Relaxed structures from a DFT study of the Si vacancy at the perfect 60° dislocation in Si (Fd-3m)

They can include metastable forms and reference structures, such as a clean host or a free molecule. Learned potentials proposed many of the starting structures, and made any amorphous part.

The defect in the dipole's cell (Si575), relaxed in r2SCAN:
575
Lattice="18.2425 -18.9558 -1.0481 21.6862 18.9558 0.6063 0 0 15.3992" pbc="T T T"
Si 23.825 -0.396 -0.167
Si 25.955 0.466 -0.176
Si 17.635 -2.754 -0.059
Si 19.825 -16.203 -0.003
Si 22.112 -15.401 0.012
Si 20.053 -6.722 0.048
Si 15.485 -3.594 0.002
Si 22.112 -3.556 -0.027
Si 24.321 -2.733 -0.005
Si 15.482 -15.441 0.056
Si 15.635 -13.088 0.125
Si 22.277 -13.032 0.065
Si 17.841 -12.253 0.079
Si 24.553 -12.268 0.111
Si 17.889 -9.893 0.098
Si 24.602 -9.872 0.11
Si 20.101 -9.086 0.078
Si 13.503 -6.834 0.134
Si 26.854 -6.644 0.13
Si 15.645 -5.949 0.08
Si 22.266 -5.923 0.052
Si 29.102 -3.296 0.149
Si 11.302 -3.178 0.133
Si 13.532 -9.153 0.163
Si 26.862 -9.071 0.175
Si 29.108 -5.752 0.196
Si 11.327 -9.88 0.329
Si 10.905 -0.927 0.325
Si 31.548 -2.633 0.352
Si 32.23 -0.321 0.442
Si 9.127 -6.142 0.466
Si 38.805 -0.445 0.501
Si 34.507 0.392 0.51
Si 6.91 -6.777 0.58
Si 9.144 -3.855 0.573
Si 5.003 -2.742 0.729
Si 34.947 2.729 0.721
Si 30.788 3.849 0.894
Si 33.017 6.77 0.871
Si 5.447 -0.408 0.951
Si 7.721 0.313 1.026
Si 1.151 0.407 0.956
Si 30.799 6.135 0.996
Si 8.41 2.623 1.13
Si 28.547 9.875 1.128
Si 29.043 0.927 1.156
Si 22.246 11.965 1.152
Si 28.632 3.175 1.344
Si 10.852 3.293 1.346
Si 10.853 5.748 1.305
Si 26.407 6.843 1.337
Si 13.118 9.063 1.33
Si 26.326 9.161 1.283
Si 24.321 13.068 1.272
Si 24.252 5.994 1.42
Si 13.108 6.638 1.378
Si 15.386 9.857 1.401
Si 15.42 12.252 1.381
Si 17.7 12.999 1.417
Si 24.472 15.423 1.374
Si 15.635 2.732 1.511
Si 17.847 3.552 1.541
Si 24.441 3.627 1.491
Si 17.691 5.921 1.476
Si 19.915 6.69 1.515
Si 17.85 15.37 1.459
Si 20.137 16.16 1.456
Si 22.31 2.75 1.567
Si 13.983 -0.455 1.677
Si 20.544 -0.41 1.74
Si 16.123 0.391 1.672
Si 20.222 9.027 1.695
Si 27.183 -0.279 1.767
Si 22.721 0.408 1.751
Si 18.758 -15.403 1.933
Si 18.761 -3.568 1.882
Si 14.381 -2.808 1.922
Si 20.946 -2.759 1.876
Si 16.523 -16.248 1.959
Si 18.93 -13.041 1.993
Si 21.17 -12.238 1.991
Si 21.223 -9.869 2.002
Si 16.792 -9.101 2.028
Si 23.464 -9.079 2.024
Si 16.741 -6.746 2.005
Si 23.428 -6.698 1.989
Si 18.926 -5.929 1.965
Si 25.664 -5.879 2.03
Si 12.369 -3.909 2.035
Si 25.551 -3.493 1.952
Si 27.791 -2.597 2.01
Si 14.572 -12.266 2.057
Si 14.605 -9.929 2.084
Si 27.99 -9.918 2.119
Si 30.245 -6.616 2.145
Si 12.436 -6.193 2.11
Si 32.539 -5.883 2.248
Si 10.211 -9.163 2.289
Si 32.652 -3.496 2.283
Si 35.003 -2.773 2.341
Si 31.169 0.716 2.264
Si 10.228 -6.864 2.35
Si 35.505 -0.439 2.429
Si 37.776 0.367 2.439
Si 5.831 -5.984 2.521
Si 8.115 -2.962 2.532
Si 5.924 -3.652 2.625
Si 33.953 3.612 2.664
Si 10.846 -0.905 2.77
Si 31.748 2.941 2.758
Si 34.05 5.943 2.766
Si 8.566 -0.678 2.946
Si 2.197 -0.413 2.874
Si 4.484 0.402 2.919
Si 4.958 2.741 2.983
Si 29.697 6.836 2.968
Si 29.661 9.139 3.015
Si 7.305 3.467 3.055
Si 7.427 5.859 3.093
Si 22.704 9.068 3.111
Si 25.014 9.915 3.092
Si 27.527 6.064 3.237
Si 9.717 6.602 3.205
Si 11.984 9.905 3.234
Si 25.297 12.234 3.205
Si 21.113 12.84 3.164
Si 12.154 2.621 3.328
Si 14.289 5.872 3.327
Si 23.125 6.748 3.345
Si 16.51 9.053 3.334
Si 18.828 12.178 3.317
Si 21.239 15.267 3.308
Si 23.444 16.195 3.333
Si 25.545 2.821 3.429
Si 14.401 3.49 3.399
Si 27.635 3.739 3.374
Si 20.992 5.84 3.425
Si 16.523 6.679 3.381
Si 18.764 9.814 3.384
Si 12.689 0.3 3.503
Si 18.984 2.726 3.488
Si 21.171 3.504 3.491
Si 17.22 -0.435 3.639
Si 19.383 0.384 3.639
Si 23.93 -0.388 3.698
Si 26.089 0.506 3.694
Si 19.826 -16.205 3.843
Si 15.488 -3.609 3.848
Si 22.116 -3.553 3.822
Si 11.219 -3.009 3.844
Si 17.635 -2.777 3.798
Si 24.332 -2.737 3.848
Si 15.465 -15.438 3.888
Si 22.108 -15.396 3.859
Si 22.275 -13.029 3.913
Si 17.839 -12.254 3.926
Si 17.888 -9.893 3.946
Si 20.103 -9.086 3.926
Si 20.056 -6.72 3.895
Si 15.64 -5.964 3.935
Si 22.27 -5.921 3.9
Si 15.627 -13.083 3.962
Si 24.551 -12.265 3.958
Si 24.602 -9.871 3.958
Si 13.53 -9.19 4.041
Si 26.861 -9.073 4.023
Si 13.511 -6.879 4.037
Si 26.85 -6.647 3.978
Si 29.102 -5.758 4.04
Si 29.088 -3.306 3.989
Si 11.318 -9.908 4.178
Si 31.515 -2.639 4.189
Si 32.06 -0.3 4.205
Si 9.12 -6.108 4.296
Si 38.825 -0.479 4.325
Si 34.406 0.403 4.317
Si 6.9 -6.764 4.412
Si 9.13 -3.808 4.394
Si 5.013 -2.752 4.599
Si 34.921 2.73 4.554
Si 33.003 6.739 4.727
Si 5.538 -0.426 4.842
Si 1.14 0.405 4.792
Si 30.795 3.787 4.767
Si 30.786 6.087 4.853
Si 28.48 9.887 4.919
Si 7.883 0.287 4.963
Si 8.438 2.625 4.989
Si 26.224 9.177 5.012
Si 26.387 6.873 5.119
Si 10.862 3.298 5.205
Si 10.854 5.75 5.16
Si 13.104 6.637 5.23
Si 13.107 9.063 5.182
Si 21.998 9.842 5.23
Si 15.37 9.856 5.248
Si 15.423 12.247 5.222
Si 22.093 12.201 5.195
Si 17.708 12.994 5.245
Si 24.296 13.049 5.17
Si 28.708 2.993 5.327
Si 24.432 3.601 5.344
Si 17.669 5.894 5.322
Si 24.264 5.96 5.258
Si 19.879 6.687 5.332
Si 17.86 15.358 5.296
Si 24.473 15.405 5.253
Si 20.156 16.111 5.258
Si 15.611 2.716 5.359
Si 22.302 2.73 5.423
Si 17.825 3.527 5.392
Si 19.797 9.055 5.351
Si 13.844 -0.51 5.497
Si 16.01 0.368 5.506
Si 20.553 -0.422 5.572
Si 22.72 0.395 5.574
Si 18.764 -3.577 5.736
Si 20.947 -2.767 5.727
Si 27.242 -0.309 5.691
Si 16.511 -16.253 5.788
Si 18.751 -15.409 5.777
Si 18.925 -13.046 5.84
Si 21.167 -12.241 5.841
Si 23.425 -6.703 5.841
Si 18.932 -5.935 5.816
Si 12.289 -3.746 5.798
Si 25.549 -3.505 5.807
Si 14.377 -2.819 5.758
Si 14.587 -12.283 5.912
Si 14.62 -9.957 5.942
Si 21.222 -9.872 5.854
Si 16.795 -9.101 5.878
Si 23.464 -9.084 5.877
Si 16.748 -6.747 5.855
Si 12.38 -6.072 5.923
Si 25.662 -5.889 5.884
Si 27.794 -2.629 5.869
Si 27.989 -9.913 5.97
Si 30.246 -6.607 5.992
Si 10.187 -9.15 6.108
Si 32.541 -5.872 6.089
Si 32.655 -3.481 6.12
Si 10.21 -6.848 6.183
Si 35.006 -2.768 6.174
Si 35.47 -0.43 6.234
Si 37.763 0.356 6.25
Si 31.366 0.657 6.222
Si 5.875 -5.96 6.379
Si 8.189 -2.953 6.404
Si 29.088 0.893 6.41
Si 5.984 -3.63 6.49
Si 33.996 3.617 6.528
Si 31.806 2.94 6.632
Si 34.064 5.945 6.621
Si 2.174 -0.398 6.708
Si 4.443 0.418 6.73
Si 4.956 2.749 6.825
Si 29.686 6.853 6.802
Si 29.627 9.152 6.818
Si 8.775 -0.728 6.904
Si 7.304 3.482 6.896
Si 7.425 5.869 6.939
Si 27.477 6.191 7.047
Si 25.294 9.91 7.046
Si 27.561 3.907 7.132
Si 9.716 6.608 7.055
Si 23.121 9.072 7.148
Si 11.979 9.911 7.088
Si 25.354 12.247 7.078
Si 21.013 13.013 7.132
Si 12.155 2.592 7.187
Si 14.284 5.866 7.18
Si 16.516 6.681 7.23
Si 23.188 6.727 7.204
Si 16.471 9.061 7.202
Si 18.776 12.216 7.192
Si 21.19 15.372 7.21
Si 23.423 16.22 7.185
Si 18.996 2.739 7.336
Si 25.551 2.809 7.272
Si 14.395 3.481 7.253
Si 21.179 3.545 7.332
Si 21.008 5.904 7.257
Si 18.697 9.851 7.257
Si 12.758 0.277 7.426
Si 17.222 -0.425 7.454
Si 23.826 -0.405 7.54
Si 19.398 0.393 7.468
Si 25.958 0.456 7.522
Si 17.628 -2.767 7.64
Si 19.824 -16.2 7.693
Si 15.484 -15.452 7.748
Si 22.111 -15.398 7.71
Si 20.052 -6.725 7.749
Si 15.478 -3.603 7.701
Si 22.111 -3.561 7.674
Si 24.321 -2.74 7.698
Si 15.634 -13.095 7.82
Si 22.278 -13.03 7.765
Si 17.839 -12.257 7.776
Si 24.554 -12.266 7.812
Si 17.886 -9.896 7.797
Si 24.608 -9.871 7.814
Si 20.1 -9.089 7.777
Si 13.497 -6.839 7.828
Si 26.858 -6.644 7.831
Si 15.64 -5.956 7.776
Si 22.265 -5.927 7.753
Si 11.302 -3.182 7.831
Si 13.516 -9.157 7.852
Si 26.87 -9.071 7.881
Si 29.113 -5.751 7.898
Si 29.105 -3.293 7.852
Si 11.307 -9.883 8.008
Si 10.897 -0.934 8.022
Si 31.554 -2.635 8.052
Si 32.233 -0.323 8.142
Si 9.127 -6.144 8.16
Si 38.799 -0.426 8.189
Si 34.512 0.385 8.208
Si 6.912 -6.781 8.274
Si 9.147 -3.858 8.27
Si 4.997 -2.742 8.432
Si 34.947 2.723 8.42
Si 30.785 3.85 8.591
Si 33.011 6.767 8.567
Si 5.441 -0.407 8.651
Si 7.717 0.312 8.726
Si 1.149 0.413 8.651
Si 30.792 6.137 8.691
Si 8.406 2.622 8.829
Si 28.582 9.869 8.812
Si 29.043 0.93 8.855
Si 28.628 3.179 9.04
Si 10.848 3.292 9.047
Si 10.849 5.746 9.007
Si 26.428 6.828 9.036
Si 13.095 9.063 9.04
Si 26.384 9.144 8.967
Si 22.102 12.239 9.048
Si 24.307 13.073 9.014
Si 24.289 5.946 9.133
Si 13.101 6.636 9.081
Si 15.347 9.862 9.114
Si 22.04 9.884 9.084
Si 15.4 12.256 9.081
Si 17.673 13.018 9.116
Si 24.464 15.423 9.089
Si 20.121 16.19 9.143
Si 15.627 2.724 9.21
Si 17.834 3.545 9.238
Si 24.455 3.596 9.202
Si 17.68 5.91 9.165
Si 19.889 6.707 9.173
Si 19.838 9.07 9.165
Si 17.839 15.385 9.157
Si 22.31 2.75 9.272
Si 13.98 -0.459 9.375
Si 20.542 -0.414 9.441
Si 16.119 0.386 9.371
Si 27.18 -0.267 9.477
Si 22.717 0.408 9.454
Si 18.758 -15.401 9.632
Si 18.759 -3.571 9.582
Si 14.381 -2.81 9.621
Si 20.943 -2.762 9.576
Si 16.523 -16.247 9.659
Si 18.929 -13.04 9.692
Si 21.169 -12.237 9.69
Si 21.223 -9.869 9.702
Si 16.783 -9.103 9.724
Si 23.464 -9.078 9.725
Si 16.737 -6.749 9.704
Si 23.429 -6.697 9.69
Si 18.923 -5.932 9.665
Si 25.666 -5.879 9.732
Si 12.369 -3.91 9.735
Si 25.553 -3.492 9.655
Si 27.79 -2.589 9.714
Si 14.571 -12.271 9.753
Si 14.594 -9.932 9.777
Si 27.998 -9.917 9.832
Si 12.441 -6.192 9.806
Si 30.247 -6.616 9.852
Si 10.228 -9.164 9.985
Si 10.237 -6.864 10.042
Si 32.54 -5.885 9.961
Si 32.653 -3.497 9.989
Si 31.17 0.717 9.962
Si 35.003 -2.776 10.053
Si 35.506 -0.441 10.135
Si 37.776 0.368 10.142
Si 5.875 -5.954 10.222
Si 8.135 -2.947 10.23
Si 5.948 -3.629 10.324
Si 33.953 3.611 10.362
Si 10.854 -0.896 10.467
Si 31.746 2.944 10.457
Si 34.047 5.943 10.463
Si 8.577 -0.666 10.647
Si 2.197 -0.39 10.576
Si 4.485 0.413 10.618
Si 4.958 2.749 10.683
Si 29.704 6.836 10.673
Si 29.687 9.138 10.713
Si 7.306 3.471 10.755
Si 7.428 5.862 10.795
Si 27.535 6.065 10.948
Si 9.72 6.603 10.909
Si 25.312 9.953 10.891
Si 25.355 12.277 10.924
Si 12.159 2.628 11.028
Si 14.298 5.881 11.028
Si 16.504 9.076 11.048
Si 23.146 9.107 11.006
Si 11.995 9.906 10.957
Si 18.788 12.229 11.037
Si 21.017 13.053 10.968
Si 23.442 16.23 11.04
Si 14.406 3.498 11.1
Si 27.639 3.741 11.077
Si 21.01 5.927 11.105
Si 16.533 6.696 11.078
Si 23.185 6.758 11.058
Si 18.74 9.863 11.095
Si 21.197 15.404 11.055
Si 12.696 0.307 11.203
Si 19 2.753 11.184
Si 25.54 2.849 11.166
Si 21.18 3.568 11.176
Si 17.228 -0.422 11.338
Si 19.391 0.405 11.337
Si 23.929 -0.379 11.4
Si 26.084 0.525 11.41
Si 19.825 -16.195 11.546
Si 15.492 -3.603 11.548
Si 22.116 -3.549 11.522
Si 11.232 -2.997 11.544
Si 17.639 -2.766 11.497
Si 24.332 -2.73 11.549
Si 15.466 -15.441 11.592
Si 22.108 -15.392 11.561
Si 22.275 -13.026 11.614
Si 17.838 -12.255 11.626
Si 17.883 -9.893 11.644
Si 20.099 -9.085 11.624
Si 20.054 -6.718 11.595
Si 15.642 -5.959 11.634
Si 22.269 -5.918 11.6
Si 15.627 -13.084 11.662
Si 24.551 -12.263 11.659
Si 24.601 -9.87 11.66
Si 13.534 -9.188 11.742
Si 26.859 -9.072 11.727
Si 13.513 -6.876 11.737
Si 26.851 -6.646 11.68
Si 29.102 -5.756 11.744
Si 29.087 -3.302 11.692
Si 11.324 -9.905 11.884
Si 31.515 -2.638 11.893
Si 32.06 -0.299 11.906
Si 9.156 -6.093 11.994
Si 34.407 0.404 12.021
Si 6.946 -6.745 12.109
Si 9.147 -3.794 12.094
Si 38.816 -0.442 12.055
Si 5.029 -2.734 12.296
Si 34.921 2.731 12.255
Si 33.008 6.742 12.428
Si 5.546 -0.411 12.54
Si 1.139 0.419 12.498
Si 30.797 3.79 12.469
Si 30.791 6.09 12.559
Si 7.891 0.298 12.663
Si 8.443 2.634 12.689
Si 28.597 9.904 12.663
Si 26.41 6.885 12.84
Si 26.388 9.191 12.795
Si 10.869 3.305 12.906
Si 10.863 5.756 12.862
Si 13.119 6.643 12.935
Si 13.147 9.067 12.909
Si 22.074 9.936 12.942
Si 15.425 12.247 12.943
Si 22.106 12.284 12.869
Si 24.327 13.084 12.873
Si 24.488 15.434 12.947
Si 28.71 2.999 13.031
Si 17.694 5.92 13.017
Si 24.249 6.069 13.036
Si 19.904 6.725 13.031
Si 19.883 9.091 13.025
Si 15.432 9.857 13
Si 17.703 12.989 12.986
Si 17.855 15.361 13.02
Si 20.134 16.167 13.007
Si 15.625 2.732 13.058
Si 22.307 2.776 13.115
Si 17.839 3.551 13.088
Si 24.425 3.677 13.085
Si 13.852 -0.499 13.197
Si 16.019 0.382 13.205
Si 20.56 -0.402 13.271
Si 22.723 0.428 13.268
Si 18.768 -3.567 13.435
Si 20.951 -2.753 13.426
Si 27.24 -0.303 13.394
Si 16.508 -16.244 13.502
Si 18.75 -15.406 13.482
Si 18.924 -13.044 13.543
Si 21.166 -12.241 13.542
Si 23.423 -6.702 13.54
Si 18.934 -5.927 13.516
Si 12.296 -3.739 13.501
Si 25.547 -3.502 13.506
Si 14.383 -2.81 13.46
Si 14.59 -12.28 13.613
Si 14.624 -9.953 13.644
Si 21.218 -9.871 13.552
Si 16.797 -9.097 13.579
Si 23.459 -9.083 13.575
Si 16.75 -6.741 13.555
Si 12.389 -6.066 13.627
Si 25.659 -5.886 13.583
Si 27.791 -2.625 13.569
Si 27.992 -9.912 13.671
Si 30.247 -6.609 13.696
Si 10.221 -9.145 13.834
Si 32.54 -5.873 13.8
Si 32.652 -3.481 13.826
Si 10.222 -6.842 13.891
Si 35.001 -2.767 13.89
Si 35.467 -0.428 13.943
Si 31.366 0.659 13.922
Si 37.758 0.369 13.976
Si 5.932 -5.927 14.067
Si 8.207 -2.936 14.102
Si 29.089 0.897 14.111
Si 6.006 -3.604 14.186
Si 33.998 3.621 14.229
Si 31.809 2.942 14.333
Si 34.067 5.949 14.322
Si 2.181 -0.384 14.409
Si 4.45 0.423 14.431
Si 4.959 2.754 14.526
Si 29.694 6.857 14.512
Si 8.787 -0.715 14.603
Si 7.308 3.484 14.597
Si 7.427 5.871 14.639
Si 29.674 9.157 14.568
Si 25.318 9.964 14.742
Si 27.566 3.91 14.841
Si 27.485 6.193 14.765
Si 9.718 6.61 14.755
Si 11.985 9.911 14.79
Si 25.428 12.288 14.761
Si 21.06 13.014 14.836
Si 12.166 2.601 14.887
Si 14.309 5.883 14.881
Si 16.552 6.697 14.936
Si 18.836 12.198 14.91
Si 21.214 15.38 14.922
Si 23.435 16.237 14.88
Si 19.015 2.771 15.033
Si 25.547 2.825 14.979
Si 14.41 3.494 14.953
Si 21.2 3.589 15.031
Si 21.034 5.963 14.97
Si 23.141 6.974 14.984
Si 16.636 9.075 14.953
Si 23.06 9.448 15.011
Si 12.766 0.285 15.127
Si 18.965 9.834 15.072
Si 17.233 -0.408 15.153
Si 19.41 0.416 15.167
